Relaxed structures from a DFT study of a Si dangling bond (backed by two O and one Ge) near the interface of SiO2 on Ge(001)

They can include metastable forms and reference structures, such as a clean host or a free molecule. Learned potentials proposed many of the starting structures, and made any amorphous part.

A reaction's end (Ge96H3O71Si30, net moment 1 μB), relaxed in r2SCAN:
200
Lattice="11.3532 0 0 0 11.3532 0 -0.0758 -0.4005 28.642" pbc="T T T"
O 11.347 5.693 0.37
O 5.652 11.213 0.372
Ge 9.855 10.103 0.65
Ge 6.941 6.865 0.808
Ge 10.278 4.375 0.884
Ge 4.516 10.041 1.047
Ge 6.702 1.115 1.054
Ge 2.008 1.845 1.104
Ge 3.654 3.688 1.054
Ge 1.149 6.786 1.151
Ge 8.437 5.462 2.161
Ge 11.188 8.568 2.166
Ge 0.059 2.737 2.299
Ge 5.658 8.334 2.321
Ge 8.445 11.275 2.283
Ge 5.467 2.725 2.372
Ge 2.717 5.462 2.438
Ge 2.864 11.29 2.372
Ge 9.823 7.019 3.589
Ge 9.903 1.331 3.668
Ge 7.03 4.112 3.667
Ge 4.196 6.939 3.719
Ge 1.341 9.84 3.654
Ge 7.099 9.777 3.725
Ge 4.227 1.268 3.887
Ge 1.325 4.113 3.887
Ge 8.462 2.721 5.103
Ge 5.643 5.542 5.123
Ge 11.226 5.618 5.119
Ge 2.752 8.395 5.088
Ge 8.482 8.363 5.139
Ge 11.303 11.248 5.108
Ge 2.778 2.692 5.247
Ge 5.673 11.179 5.186
Ge 9.84 4.173 6.54
Ge 1.341 6.991 6.545
Ge 4.178 9.784 6.546
Ge 9.9 9.805 6.539
Ge 1.335 1.279 6.596
Ge 7.079 1.287 6.562
Ge 4.228 4.138 6.58
Ge 7.039 6.966 6.551
Ge 11.275 2.747 7.948
Ge 5.641 2.704 7.982
Ge 2.778 5.561 7.958
Ge 8.44 5.56 7.988
Ge 5.605 8.372 7.951
Ge 11.301 8.404 7.991
Ge 2.769 11.21 7.977
Ge 8.482 11.216 7.967
Ge 4.2 1.275 9.386
Ge 9.883 1.315 9.361
Ge 1.363 4.133 9.385
Ge 7.045 4.132 9.409
Ge 4.2 6.969 9.384
Ge 9.868 6.975 9.409
Ge 1.357 9.82 9.42
Ge 7.023 9.797 9.362
Ge 5.614 -0.152 10.798
Ge 11.286 -0.071 10.8
Ge 2.778 2.692 10.804
Ge 8.469 2.694 10.795
Ge 5.609 5.546 10.807
Ge 11.305 5.548 10.812
Ge 2.8 8.399 10.794
Ge 8.428 8.405 10.809
Ge 7.05 1.26 12.195
Ge 4.213 4.101 12.213
Ge 9.9 4.084 12.216
Ge 1.387 6.996 12.195
Ge 7.005 6.982 12.238
Ge 9.825 9.89 12.188
Ge 1.356 1.297 12.267
Ge 4.196 9.803 12.251
Ge 11.301 8.504 13.504
Ge 5.653 2.654 13.607
Ge 2.804 5.54 13.592
Ge 8.452 5.513 13.562
Ge 2.752 -0.158 13.68
Ge 8.409 -0.11 13.708
Ge 11.295 2.695 13.719
Ge 5.577 8.383 13.705
Ge 9.924 6.997 14.806
Ge 4.188 1.281 15.043
Ge 7.083 4.07 15.002
Ge 1.342 4.226 15.068
Ge 4.139 6.958 15.112
Ge 1.345 9.768 15.119
Ge 6.979 9.796 15.149
Ge 9.847 1.281 15.171
Ge 0.376 6.19 16.206
Ge 3.048 3.018 16.302
Ge 5.491 5.311 16.336
Ge 8.702 8.466 16.27
Ge 8.793 3.073 16.442
Ge 2.233 7.859 16.361
Ge 5.535 -0.106 16.534
Ge 11.015 10.922 16.517
H 9.871 4.143 16.605
O 9.969 9.54 16.84
O 4.223 4.208 16.906
O 6.639 0.993 17.374
O 2.436 2.335 17.83
O 6.477 5.691 17.776
O 10.851 6.063 17.758
O 8.278 7.666 17.778
H 2.522 8.188 17.823
O 4.59 10.442 17.828
O 8.368 2.724 18.137
O 5.706 8.1 18.12
O 11.281 0.002 18.225
Si 6.94 7.091 18.455
Si 7.038 1.945 18.623
O 1.261 4.516 18.724
Si 5.162 9.388 18.928
O 5.863 2.979 18.983
Si 2.201 3.272 19.123
Si 0.138 5.586 19.162
O 8.935 10.592 19.34
Si 10.54 10.737 19.534
O 3.551 3.919 19.698
O 6.392 10.006 19.749
O 0.809 6.866 19.895
O 11.053 9.245 19.884
O 7.27 1.11 19.981
O 4.039 8.88 19.956
Si 5.071 3.741 20.143
O 10.382 4.892 20.093
O 7.263 7.024 20.061
Si 7.623 10.91 20.219
O 1.562 2.413 20.334
O 5.594 5.221 20.438
O 10.839 0.359 20.789
Si 0.488 8.186 20.775
Si 6.873 5.872 21.144
O 9.545 2.62 21.215
Si 9.566 4.235 21.314
O 8.058 4.787 21.265
Si 3.39 8.398 21.348
O 1.851 8.884 21.309
O 3.361 6.773 21.477
O 5.147 2.99 21.578
O 1.661 4.551 21.835
O 7.862 10.645 21.788
Si 10.437 1.447 21.905
Si 1.605 2.903 21.883
O 11.048 7.684 22.105
Si 2.657 5.692 22.469
O 0.36 2.17 22.581
O 6.463 6.364 22.643
O 4.186 9.087 22.577
O 2.891 2.424 22.719
O 10.301 4.615 22.713
Si 4.254 3.274 22.901
O 9.66 0.682 23.103
O 3.858 4.833 23.15
Si 8.173 0.069 23.172
O 7.163 1.31 23.396
O 1.753 6.578 23.483
O 4.855 0.142 23.566
Si 0.35 7.404 23.567
Si 4.341 10.003 23.904
O 8.314 5.335 24.135
Si 5.787 1.277 24.236
O 5.078 2.723 24.155
Si 9.903 5.148 24.18
Si 7.049 6.311 24.163
O 0.609 8.838 24.251
O 7.952 10.372 24.379
O 10.664 6.546 24.451
O 7.536 7.802 24.518
O 2.896 10.173 24.59
O 5.476 9.369 24.883
Si 7.075 9.228 25.106
Si 1.626 9.495 25.306
O 10.221 4.131 25.401
O 6.124 5.733 25.386
O 6.087 1.012 25.812
O 8.296 2.445 26.065
O 0.808 10.579 26.199
O 2.209 8.318 26.253
Si 9.204 3.689 26.584
O 7.463 9.24 26.691
Si 6.876 2.06 26.765
Si 6.538 4.988 26.788
O 6.013 3.449 26.853
O 8.17 4.921 26.93
Si 8.654 8.502 27.535
Si 2.451 8.353 27.844
Si 0.818 10.857 27.799
O 9.949 3.239 27.938
O 1.681 0.843 28.074
O 5.944 5.771 28.085
O 7.215 1.47 28.215
O 3.956 8.81 28.197
H 3.932 3.644 28.262
O 2.088 6.911 28.439
O 1.469 9.508 28.478
O 10.75 -0.326 28.55
O 8.072 7.433 28.588

A reaction's end (Ge96H5O72Si30, net moment 1 μB), relaxed in HSE06:
203
Lattice="11.3532 0 0 0 11.3532 0 -0.0758 -0.4005 28.642" pbc="T T T"
O 8.12 7.887 0.115
O 11.146 6.031 0.226
O 5.701 11.253 0.345
Ge 9.924 10.186 0.705
Ge 10.283 4.542 0.843
Ge 6.872 6.862 0.868
Ge 3.663 3.739 1.027
Ge 4.534 10.121 1.029
Ge 6.706 1.171 1.059
Ge 2.008 1.909 1.07
Ge 1.113 6.869 1.158
Ge 0.066 2.849 2.242
Ge 8.41 5.481 2.181
Ge 11.207 8.641 2.233
Ge 2.861 0.003 2.35
Ge 8.445 -0.025 2.274
Ge 5.602 8.38 2.328
Ge 5.456 2.768 2.378
Ge 2.661 5.474 2.418
Ge 9.907 1.414 3.632
Ge 9.805 7.057 3.596
Ge 7.016 4.135 3.689
Ge 4.135 6.983 3.705
Ge 7.098 9.802 3.71
Ge 1.363 9.92 3.684
Ge 4.218 1.31 3.889
Ge 1.313 4.138 3.905
Ge 11.281 -0.042 5.093
Ge 8.441 2.736 5.102
Ge 5.595 5.574 5.101
Ge 11.204 5.644 5.119
Ge 2.721 8.424 5.098
Ge 8.462 8.392 5.144
Ge 5.663 11.202 5.17
Ge 2.764 2.714 5.257
Ge 9.817 4.194 6.537
Ge 7.005 6.986 6.539
Ge 4.166 9.809 6.539
Ge 9.886 9.846 6.528
Ge 1.314 1.308 6.603
Ge 7.061 1.306 6.562
Ge 4.208 4.17 6.583
Ge 1.313 7.019 6.551
Ge 5.575 8.384 7.945
Ge 5.608 2.712 7.971
Ge 11.244 2.765 7.95
Ge 2.738 5.574 7.952
Ge 8.401 5.571 7.976
Ge 11.261 8.421 7.983
Ge 2.74 11.218 7.97
Ge 8.451 11.226 7.963
Ge 4.169 1.284 9.379
Ge 9.855 1.321 9.36
Ge 1.331 4.146 9.387
Ge 7.014 4.135 9.401
Ge 4.168 6.976 9.376
Ge 9.831 6.987 9.4
Ge 1.325 9.828 9.414
Ge 6.992 9.806 9.358
Ge 11.25 -0.075 10.797
Ge 2.736 2.686 10.793
Ge 8.43 2.691 10.789
Ge 5.571 5.541 10.795
Ge 11.255 5.547 10.8
Ge 2.762 8.397 10.783
Ge 8.385 8.402 10.798
Ge 5.57 11.198 10.789
Ge 7.012 1.25 12.185
Ge 4.176 4.088 12.2
Ge 9.861 4.08 12.212
Ge 1.347 6.988 12.177
Ge 6.968 6.979 12.225
Ge 4.152 9.798 12.245
Ge 9.783 9.883 12.181
Ge 1.326 1.294 12.264
Ge 8.404 5.504 13.548
Ge 11.263 8.49 13.488
Ge 5.609 2.636 13.595
Ge 2.757 5.523 13.569
Ge 2.71 -0.169 13.681
Ge 8.359 -0.128 13.701
Ge 11.25 2.676 13.704
Ge 5.528 8.364 13.683
Ge 9.892 6.978 14.791
Ge 4.158 1.257 15.05
Ge 7.034 4.064 14.985
Ge 1.303 4.204 15.049
Ge 4.094 6.938 15.083
Ge 1.296 9.754 15.108
Ge 6.922 9.768 15.135
Ge 9.811 1.263 15.154
Ge 0.353 6.174 16.184
Ge 8.66 8.448 16.239
Ge 3.008 2.997 16.288
Ge 5.427 5.287 16.317
Ge 2.199 7.845 16.329
Ge 8.758 3.065 16.402
Ge 10.959 10.895 16.502
Ge 5.502 -0.137 16.553
H 9.835 4.144 16.552
O 9.875 9.555 16.842
O 4.184 4.174 16.904
O 6.66 0.92 17.378
O 8.236 7.604 17.723
O 2.401 2.324 17.823
O 6.388 5.69 17.764
O 10.894 6.067 17.774
H 2.491 8.162 17.796
O 4.58 10.454 17.895
O 8.348 2.72 18.101
O 5.692 8.122 18.125
O 11.246 -0.025 18.209
Si 6.898 7.074 18.42
Si 7.067 1.885 18.605
O 1.345 4.552 18.74
O 5.861 2.864 19.009
Si 5.162 9.387 18.967
Si 2.213 3.253 19.119
Si 0.202 5.602 19.159
O 8.973 10.461 19.416
Si 10.567 10.719 19.543
O 3.575 3.814 19.748
O 6.395 9.997 19.791
O 0.859 6.874 19.922
O 11.18 9.278 19.933
O 7.381 1.068 19.957
O 7.228 7.007 20.027
O 4.076 8.845 20.025
O 10.46 4.888 20.091
Si 5.101 3.655 20.161
Si 7.656 10.864 20.24
O 1.528 2.412 20.32
O 5.64 5.134 20.412
O 10.836 0.389 20.767
Si 0.56 8.183 20.813
Si 6.89 5.843 21.099
O 8.131 4.832 21.25
O 9.578 2.659 21.254
Si 9.626 4.268 21.303
Si 3.459 8.349 21.42
O 1.918 8.833 21.419
O 5.2 2.958 21.622
O 3.404 6.727 21.562
O 7.857 10.639 21.823
Si 10.462 1.46 21.899
Si 1.63 2.872 21.868
O 1.698 4.513 21.854
O 11.083 7.677 22.128
Si 2.677 5.636 22.519
O 0.388 2.159 22.591
O 6.46 6.309 22.602
O 2.919 2.361 22.675
O 10.369 4.687 22.699
O 4.291 8.999 22.651
Si 4.268 3.213 22.917
O 9.69 0.689 23.091
Si 8.213 0.071 23.181
O 3.858 4.762 23.21
O 7.202 1.297 23.454
O 1.732 6.496 23.529
O 4.945 0.056 23.635
Si 0.384 7.396 23.579
Si 4.466 9.912 23.973
O 8.329 5.286 24.101
Si 7.079 6.286 24.097
O 5.057 2.646 24.184
Si 9.916 5.15 24.158
Si 5.824 1.238 24.285
O 0.664 8.816 24.273
O 7.654 7.767 24.36
O 8.059 10.362 24.39
O 10.633 6.596 24.506
O 3.02 10.069 24.656
O 5.634 9.303 24.946
Si 7.246 9.152 25.057
Si 1.693 9.471 25.323
O 10.257 4.166 25.391
O 6.172 5.792 25.361
O 6.133 1.023 25.863
O 8.334 2.469 26.078
H 10.202 7.183 26.088
O 0.884 10.595 26.162
O 2.183 8.275 26.293
Si 9.232 3.718 26.572
O 7.834 9.034 26.578
Si 6.908 2.107 26.782
O 6.054 3.502 26.811
Si 6.572 5.038 26.764
O 8.209 4.966 26.893
O 10.014 7.397 27.043
H 10.384 6.688 27.664
Si 8.753 8.458 27.748
Si 0.849 10.901 27.759
O 10.006 3.339 27.92
Si 2.475 8.398 27.872
O 1.692 0.89 28.041
O 5.986 5.83 28.047
O 7.235 1.57 28.246
H 3.959 3.725 28.243
O 3.971 8.892 28.171
O 10.75 -0.302 28.443
O 2.139 6.975 28.512
O 1.479 9.557 28.464

A reaction's end (Ge96H5O72Si30, net moment 1 μB), relaxed in HSE06:
203
Lattice="11.3532 0 0 0 11.3532 0 -0.0758 -0.4005 28.642" pbc="T T T"
O 2.219 7.415 0.074
O 5.685 11.227 0.372
O 0.126 5.648 0.467
Ge 9.682 10.372 0.636
Ge 6.984 6.909 0.771
H 11.271 8.055 0.781
Ge 10.318 4.395 0.893
Ge 3.671 3.656 1.03
Ge 4.513 10.082 1.013
Ge 6.647 1.178 1.075
Ge 2.002 1.854 1.08
Ge 1.228 6.706 1.372
Ge 8.439 5.469 2.128
Ge 10.934 8.764 2.142
Ge 8.371 0.068 2.33
Ge 0.069 2.742 2.301
Ge 5.663 8.357 2.271
Ge 2.868 11.313 2.349
Ge 5.431 2.742 2.395
Ge 2.858 5.36 2.508
Ge 9.803 7.023 3.551
Ge 1.333 9.831 3.57
Ge 9.916 1.368 3.694
Ge 7.036 4.121 3.65
Ge 4.254 6.948 3.717
Ge 7.089 9.797 3.697
Ge 4.206 1.273 3.898
Ge 1.346 4.094 3.899
Ge 2.741 8.383 5.029
Ge 8.462 2.745 5.106
Ge 5.67 5.548 5.125
Ge 11.24 5.641 5.077
Ge 8.471 8.373 5.113
Ge 11.307 11.233 5.077
Ge 5.668 11.182 5.173
Ge 2.768 2.679 5.272
Ge 7.074 1.296 6.547
Ge 9.847 4.203 6.516
Ge 1.343 7.001 6.519
Ge 7.05 6.975 6.549
Ge 4.158 9.78 6.508
Ge 9.893 9.809 6.515
Ge 1.323 1.258 6.594
Ge 4.231 4.145 6.567
Ge 11.264 2.75 7.924
Ge 2.773 5.566 7.937
Ge 5.588 8.374 7.925
Ge 8.476 11.22 7.947
Ge 5.637 2.708 7.97
Ge 8.449 5.571 7.982
Ge 11.296 8.408 7.967
Ge 2.763 11.196 7.965
Ge 9.873 1.32 9.343
Ge 7.009 9.8 9.337
Ge 4.193 1.272 9.365
Ge 1.356 4.133 9.36
Ge 7.044 4.136 9.392
Ge 4.191 6.97 9.366
Ge 9.871 6.981 9.398
Ge 1.347 9.816 9.408
Ge 11.275 -0.071 10.782
Ge 2.769 2.689 10.779
Ge 8.458 2.693 10.782
Ge 5.602 5.546 10.787
Ge 11.301 5.546 10.795
Ge 2.789 8.393 10.779
Ge 8.417 8.409 10.785
Ge 5.603 11.201 10.782
Ge 1.348 1.297 12.247
Ge 7.039 1.257 12.181
Ge 4.205 4.093 12.189
Ge 9.892 4.083 12.198
Ge 1.379 6.99 12.18
Ge 6.997 6.984 12.215
Ge 4.181 9.801 12.233
Ge 9.809 9.891 12.169
Ge 8.44 5.512 13.54
Ge 11.288 8.499 13.482
Ge 5.638 2.647 13.592
Ge 2.794 5.53 13.567
Ge 2.737 -0.161 13.666
Ge 8.393 -0.115 13.694
Ge 11.284 2.691 13.698
Ge 5.564 8.381 13.681
Ge 9.914 6.992 14.785
Ge 4.174 1.271 15.034
Ge 7.068 4.073 14.979
Ge 1.333 4.217 15.045
Ge 9.839 1.275 15.148
Ge 4.127 6.949 15.079
Ge 1.322 9.765 15.101
Ge 6.955 9.793 15.134
Ge 0.371 6.182 16.177
Ge 8.681 8.459 16.241
Ge 3.033 3.009 16.289
Ge 5.467 5.304 16.316
Ge 2.224 7.853 16.324
Ge 8.78 3.069 16.41
Ge 5.516 -0.113 16.539
Ge 10.99 10.912 16.505
H 9.861 4.142 16.562
O 9.92 9.555 16.813
O 4.216 4.189 16.873
O 6.617 0.985 17.373
O 10.877 6.049 17.741
O 8.252 7.628 17.726
O 2.424 2.339 17.82
O 6.422 5.699 17.764
H 2.517 8.172 17.789
O 4.578 10.442 17.84
O 8.358 2.716 18.099
O 5.703 8.122 18.111
O 11.25 -0.014 18.212
Si 6.917 7.088 18.429
Si 7.046 1.931 18.613
O 1.292 4.525 18.731
Si 5.15 9.39 18.938
O 5.881 2.958 19.011
Si 2.215 3.268 19.119
Si 0.159 5.589 19.148
O 8.931 10.534 19.358
Si 10.53 10.727 19.532
O 3.571 3.892 19.693
O 6.372 10.016 19.76
O 0.811 6.874 19.885
O 11.08 9.256 19.896
O 7.315 1.094 19.96
O 7.244 7.023 20.03
O 4.047 8.855 19.973
O 10.404 4.893 20.075
Si 5.082 3.72 20.162
Si 7.623 10.892 20.223
O 1.573 2.405 20.325
O 5.608 5.197 20.456
O 10.809 0.373 20.771
Si 0.502 8.185 20.777
Si 6.883 5.882 21.128
O 9.544 2.644 21.21
O 8.088 4.823 21.25
Si 9.584 4.254 21.296
O 1.862 8.872 21.321
Si 3.398 8.387 21.369
O 3.358 6.765 21.522
O 5.138 2.976 21.599
O 1.677 4.528 21.83
O 7.847 10.637 21.794
Si 10.419 1.457 21.891
Si 1.607 2.885 21.874
O 11.061 7.679 22.104
Si 2.652 5.666 22.49
O 0.352 2.162 22.562
O 6.487 6.39 22.624
O 4.186 9.085 22.594
O 2.88 2.398 22.72
O 10.325 4.636 22.692
Si 4.239 3.246 22.919
O 9.629 0.706 23.085
Si 8.16 0.057 23.177
O 3.846 4.804 23.175
O 7.116 1.26 23.424
O 1.721 6.524 23.501
Si 0.347 7.39 23.566
O 4.801 0.105 23.677
Si 4.353 9.936 23.96
O 8.309 5.294 24.1
Si 7.074 6.31 24.138
O 5.049 2.688 24.175
Si 9.896 5.13 24.157
Si 5.757 1.247 24.29
O 0.615 8.805 24.27
O 10.619 6.559 24.448
O 7.99 10.349 24.379
O 7.625 7.774 24.507
O 2.938 10.005 24.705
O 5.539 9.296 24.864
Si 7.135 9.189 25.104
O 10.228 4.127 25.379
O 6.14 5.758 25.359
Si 1.6 9.426 25.378
O 6.093 1.031 25.861
H 10.014 7.591 25.994
O 8.313 2.451 26.101
O 0.82 10.589 26.194
O 2.044 8.237 26.382
Si 9.221 3.706 26.582
O 7.498 9.201 26.682
Si 6.883 2.096 26.791
O 6.029 3.49 26.835
Si 6.56 5.021 26.762
O 9.994 8.161 26.773
O 8.191 4.946 26.89
Si 8.686 8.596 27.607
Si 0.766 10.903 27.785
O 9.987 3.307 27.931
Si 2.361 8.396 27.953
O 1.66 0.869 28.057
O 5.987 5.818 28.054
O 3.868 8.938 28.158
O 7.196 1.548 28.26
H 3.97 3.668 28.258
O 10.683 -0.19 28.475
O 1.372 9.573 28.536
O 8.143 7.448 28.584

A reaction's end (Ge96H3O71Si30, net moment 1 μB), relaxed in HSE06:
200
Lattice="11.3532 0 0 0 11.3532 0 -0.0758 -0.4005 28.642" pbc="T T T"
O 11.33 5.702 0.388
O 5.64 11.213 0.386
Ge 9.861 10.102 0.653
Ge 6.942 6.874 0.803
Ge 10.274 4.38 0.891
Ge 6.694 1.112 1.05
Ge 2.002 1.843 1.106
Ge 3.651 3.683 1.056
Ge 1.145 6.787 1.142
Ge 4.513 10.039 1.055
Ge 8.434 5.469 2.162
Ge 11.19 8.567 2.169
Ge 0.056 2.74 2.302
Ge 5.657 8.332 2.327
Ge 8.443 11.275 2.277
Ge 5.463 2.72 2.375
Ge 2.714 5.463 2.431
Ge 2.858 11.287 2.372
Ge 9.819 7.021 3.589
Ge 9.897 1.332 3.666
Ge 7.025 4.114 3.663
Ge 4.19 6.938 3.719
Ge 1.336 9.84 3.658
Ge 7.098 9.777 3.725
Ge 4.221 1.266 3.887
Ge 1.323 4.116 3.886
Ge 8.456 2.721 5.099
Ge 5.637 5.539 5.12
Ge 11.221 5.619 5.116
Ge 2.747 8.393 5.087
Ge 8.479 8.363 5.14
Ge 11.295 11.248 5.106
Ge 2.773 2.692 5.245
Ge 5.669 11.177 5.184
Ge 9.835 4.172 6.535
Ge 1.335 6.989 6.544
Ge 7.033 6.963 6.548
Ge 4.173 9.781 6.543
Ge 9.895 9.805 6.538
Ge 1.329 1.278 6.592
Ge 7.073 1.287 6.559
Ge 4.223 4.136 6.578
Ge 11.267 2.744 7.944
Ge 5.597 8.367 7.947
Ge 5.635 2.7 7.98
Ge 2.771 5.558 7.955
Ge 8.433 5.556 7.984
Ge 11.294 8.402 7.988
Ge 2.762 11.206 7.972
Ge 8.474 11.214 7.964
Ge 4.192 1.271 9.38
Ge 9.876 1.312 9.358
Ge 1.355 4.129 9.38
Ge 7.038 4.128 9.407
Ge 4.192 6.964 9.38
Ge 9.861 6.971 9.404
Ge 1.35 9.817 9.416
Ge 7.014 9.794 9.357
Ge 11.277 -0.077 10.797
Ge 2.769 2.686 10.797
Ge 8.46 2.689 10.793
Ge 5.601 5.541 10.803
Ge 11.296 5.543 10.806
Ge 2.791 8.393 10.789
Ge 8.419 8.401 10.801
Ge 5.604 11.197 10.795
Ge 7.04 1.254 12.193
Ge 4.204 4.092 12.206
Ge 9.892 4.08 12.21
Ge 1.378 6.988 12.189
Ge 6.997 6.98 12.23
Ge 4.183 9.798 12.245
Ge 9.814 9.883 12.182
Ge 1.348 1.293 12.262
Ge 11.29 8.493 13.496
Ge 5.639 2.646 13.604
Ge 2.793 5.53 13.583
Ge 8.443 5.509 13.553
Ge 2.739 -0.166 13.677
Ge 8.399 -0.118 13.702
Ge 11.285 2.689 13.711
Ge 5.565 8.379 13.696
Ge 9.916 6.987 14.802
Ge 4.174 1.27 15.042
Ge 7.072 4.07 14.99
Ge 1.332 4.215 15.062
Ge 4.129 6.948 15.096
Ge 1.328 9.757 15.11
Ge 6.964 9.79 15.142
Ge 9.842 1.271 15.159
Ge 0.368 6.177 16.201
Ge 3.034 3.006 16.303
Ge 5.477 5.305 16.327
Ge 2.225 7.848 16.344
Ge 8.685 8.457 16.258
Ge 8.785 3.068 16.419
Ge 5.529 -0.108 16.537
Ge 10.999 10.907 16.509
H 9.869 4.137 16.567
O 9.927 9.553 16.823
O 4.22 4.191 16.869
O 6.623 0.999 17.368
O 8.257 7.634 17.748
O 2.43 2.344 17.838
O 6.436 5.693 17.775
O 10.864 6.045 17.759
H 2.521 8.175 17.806
O 4.598 10.441 17.835
O 8.358 2.725 18.109
O 5.707 8.107 18.129
O 11.279 -0.02 18.211
Si 6.926 7.081 18.45
Si 7.04 1.943 18.614
O 1.257 4.506 18.751
Si 5.167 9.393 18.937
O 5.873 2.971 19.002
Si 2.22 3.279 19.134
Si 0.143 5.589 19.17
O 8.95 10.576 19.353
Si 10.551 10.738 19.535
O 3.573 3.953 19.66
O 6.399 10.012 19.749
O 0.81 6.877 19.889
O 11.072 9.258 19.906
O 7.297 1.105 19.962
O 4.052 8.885 19.97
Si 5.072 3.739 20.148
O 10.392 4.91 20.114
O 7.262 7.012 20.05
Si 7.635 10.907 20.217
O 1.631 2.411 20.361
O 5.616 5.202 20.47
O 10.85 0.386 20.766
Si 0.504 8.188 20.783
O 9.557 2.636 21.222
Si 6.891 5.876 21.153
Si 9.582 4.248 21.332
O 8.08 4.803 21.285
O 1.867 8.883 21.312
Si 3.404 8.404 21.36
O 3.376 6.782 21.501
O 5.096 2.972 21.572
O 1.691 4.55 21.848
O 7.863 10.649 21.786
Si 10.447 1.456 21.895
Si 1.628 2.906 21.906
O 11.074 7.684 22.114
Si 2.675 5.696 22.487
O 0.368 2.175 22.574
O 6.489 6.381 22.648
O 4.194 9.101 22.587
O 10.313 4.617 22.732
O 2.882 2.434 22.787
Si 4.252 3.276 22.92
O 9.672 0.679 23.083
Si 8.187 0.068 23.166
O 3.876 4.838 23.167
O 7.179 1.305 23.401
O 1.767 6.573 23.497
O 4.862 0.156 23.571
Si 0.37 7.406 23.577
Si 4.354 10.018 23.909
O 8.332 5.354 24.147
Si 5.803 1.283 24.236
O 5.109 2.732 24.151
Si 9.917 5.157 24.195
Si 7.064 6.322 24.17
O 0.632 8.841 24.254
O 7.975 10.371 24.37
O 10.684 6.551 24.46
O 7.541 7.811 24.532
O 2.912 10.184 24.597
O 5.495 9.39 24.881
Si 7.091 9.241 25.108
Si 1.642 9.505 25.307
O 10.225 4.141 25.417
O 6.137 5.74 25.387
O 6.097 1.023 25.811
O 8.301 2.451 26.078
O 0.819 10.586 26.195
O 2.226 8.331 26.253
Si 9.206 3.695 26.594
O 7.486 9.264 26.687
Si 6.878 2.07 26.768
O 6.015 3.457 26.848
Si 6.542 4.992 26.788
O 8.171 4.923 26.935
Si 8.661 8.508 27.535
Si 2.449 8.355 27.844
Si 0.821 10.86 27.793
O 9.942 3.248 27.95
O 1.671 0.848 28.079
O 5.952 5.766 28.089
O 7.197 1.481 28.219
O 3.95 8.791 28.221
H 3.93 3.635 28.26
O 2.063 6.916 28.423
O 10.752 -0.338 28.54
O 1.476 9.516 28.472
O 8.051 7.459 28.588
